Relaxed crystal structures

Bi2GaSe4 (R-3m), relaxed in r2SCAN+rVV10:
{"group": "R-3m", "cell": {"a": 4.079, "c": 38.531}, "sites": [["Bi", "6c", 0, 0, 0.4233], ["Ga", "3a", 0, 0, 0], ["Se", "6c", 0, 0, 0.1311], ["Se", "6c", 0, 0, 0.2951]]}

Bi2InS4 (R-3m), relaxed in r2SCAN+rVV10:
{"group": "R-3m", "cell": {"a": 4.053, "c": 36.969}, "sites": [["Bi", "6c", 0, 0, 0.426], ["In", "3a", 0, 0, 0], ["S", "6c", 0, 0, 0.1296], ["S", "6c", 0, 0, 0.293]]}

TlBi2Se4 (R-3m), relaxed in r2SCAN+rVV10:
{"group": "R-3m", "cell": {"a": 4.165, "c": 39.447}, "sites": [["Bi", "6c", 0, 0, 0.4271], ["Tl", "3a", 0, 0, 0], ["Se", "6c", 0, 0, 0.1334], ["Se", "6c", 0, 0, 0.2866]]}
